Relaxed surfaces of Ti2CuCd (P4mm)

Miller indices refer to the conventional cell with roughly a = 3.0 Å, c = 7.5 Å. A slab's termination, or an adsorbate's site, needn't be the most stable one. Unless it was free, the lattice is the bulk crystal's, which may come from another functional.

A (001) slab (1 Cd, 1 Cu and 2 Ti atoms), relaxed in RPBE with the first 2 atoms held:
4
Lattice="3.0186 0 0 0 3.0186 0 0 0 20.4784" pbc="T T F"
Cd 1.509 1.509 6.181
Ti 0 0 8.378
Ti 1.509 1.509 10.279
Cu 0 0 11.912

A (001) slab with H added as an adsorbate (4 Cd, 4 Cu, 1 H and 8 Ti atoms), relaxed in RPBE with the first 8 atoms held:
17
Lattice="6.0372 0 0 0 6.0372 0 0 0 20.4784" pbc="T T F"
Cd 1.509 1.509 6.181
Cd 4.528 1.509 6.181
Cd 1.509 4.528 6.181
Cd 4.528 4.528 6.181
Ti 0 0 8.378
Ti 3.019 0 8.378
Ti 0 3.019 8.378
Ti 3.019 3.019 8.378
Ti 4.528 1.528 10.204
Ti 4.528 4.509 10.204
Ti 1.509 1.481 10.353
Ti 1.509 4.556 10.353
H 1.509 0 11.87
Cu 3.257 0 11.917
Cu 5.799 0 11.917
Cu 3.141 3.019 11.903
Cu 5.915 3.019 11.903

A (001) slab with H added as an adsorbate (4 Cd, 4 Cu, 1 H and 8 Ti atoms), relaxed in RPBE with the first 8 atoms held:
17
Lattice="6.0372 0 0 0 6.0372 0 0 0 20.4784" pbc="T T F"
Cd 1.509 1.509 6.181
Cd 4.528 1.509 6.181
Cd 1.509 4.528 6.181
Cd 4.528 4.528 6.181
Ti 0 0 8.378
Ti 3.019 0 8.378
Ti 0 3.019 8.378
Ti 3.019 3.019 8.378
Ti 4.512 1.518 10.236
Ti 1.518 4.512 10.236
Ti 1.523 1.523 10.344
Ti 4.527 4.527 10.282
Cu 0.004 0.004 11.881
Cu 6.019 3.05 11.896
Cu 3.084 3.084 11.91
Cu 3.05 6.019 11.896
H 1.225 1.225 12.279

A (001) slab with H added as an adsorbate (4 Cd, 4 Cu, 1 H and 8 Ti atoms), relaxed in RPBE with the first 8 atoms held:
17
Lattice="6.0372 0 0 0 6.0372 0 0 0 20.4784" pbc="T T F"
Cd 1.509 1.509 6.181
Cd 4.528 1.509 6.181
Cd 1.509 4.528 6.181
Cd 4.528 4.528 6.181
Ti 0 0 8.378
Ti 3.019 0 8.378
Ti 0 3.019 8.378
Ti 3.019 3.019 8.378
Ti 4.528 1.509 10.233
Ti 1.509 4.528 10.233
Ti 1.509 1.509 10.326
Ti 4.528 4.528 10.313
Cu 0.003 0.003 11.895
Cu 3.016 0.003 11.895
Cu 0.003 3.016 11.895
Cu 3.016 3.016 11.895
H 1.509 1.509 12.286

A (001) slab with CH3 added as an adsorbate (1 C, 4 Cd, 4 Cu, 3 H and 8 Ti atoms), relaxed in RPBE with the first 8 atoms held:
20
Lattice="6.0372 0 0 0 6.0372 0 0 0 20.4784" pbc="T T F"
Cu 0 0 6.095
Cu 3.019 0 6.095
Cu 0 3.019 6.095
Cu 3.019 3.019 6.095
Ti 1.509 1.509 7.729
Ti 4.528 1.509 7.729
Ti 1.509 4.528 7.729
Ti 4.528 4.528 7.729
Ti 6.007 3.05 9.624
Ti 3.05 3.051 9.627
Ti 3.049 6.007 9.622
Ti 6.008 6.008 9.62
Cd 1.51 1.51 11.734
Cd 4.527 1.511 11.756
Cd 1.507 4.53 11.756
Cd 4.524 4.527 12.194
C 4.588 4.616 14.443
H 5.286 3.86 14.821
H 4.921 5.608 14.769
H 3.589 4.42 14.85

A (001) slab with CH3 added as an adsorbate (1 C, 4 Cd, 4 Cu, 3 H and 8 Ti atoms), relaxed in RPBE with the first 8 atoms held:
20
Lattice="6.0372 0 0 0 6.0372 0 0 0 20.4784" pbc="T T F"
Cd 1.509 1.509 6.181
Cd 4.528 1.509 6.181
Cd 1.509 4.528 6.181
Cd 4.528 4.528 6.181
Ti 0 0 8.378
Ti 3.019 0 8.378
Ti 0 3.019 8.378
Ti 3.019 3.019 8.378
Ti 1.541 4.527 10.246
Ti 4.496 4.527 10.246
Ti 1.478 1.509 10.288
Ti 4.559 1.509 10.288
Cu 3.019 0.065 11.88
Cu 3.019 2.954 11.878
Cu 0 3.189 11.992
Cu 0 5.83 12.007
C 0 4.576 13.72
H 0 3.512 14.049
H 0.903 5.019 14.168
H 5.134 5.019 14.168

A (001) slab (4 Cd, 4 Cu and 8 Ti atoms), relaxed in RPBE with the first 8 atoms held:
16
Lattice="6.0372 0 0 0 6.0372 0 0 0 20.4784" pbc="T T F"
Cu 0 0 6.095
Cu 3.019 0 6.095
Cu 0 3.019 6.095
Cu 3.019 3.019 6.095
Ti 1.509 1.509 7.729
Ti 4.528 1.509 7.729
Ti 1.509 4.528 7.729
Ti 4.528 4.528 7.729
Ti 3.023 3.023 9.621
Ti 6.034 3.022 9.621
Ti 3.023 6.033 9.621
Ti 6.034 6.034 9.621
Cd 1.51 1.509 11.795
Cd 4.528 1.509 11.803
Cd 1.51 4.528 11.803
Cd 4.529 4.528 11.815
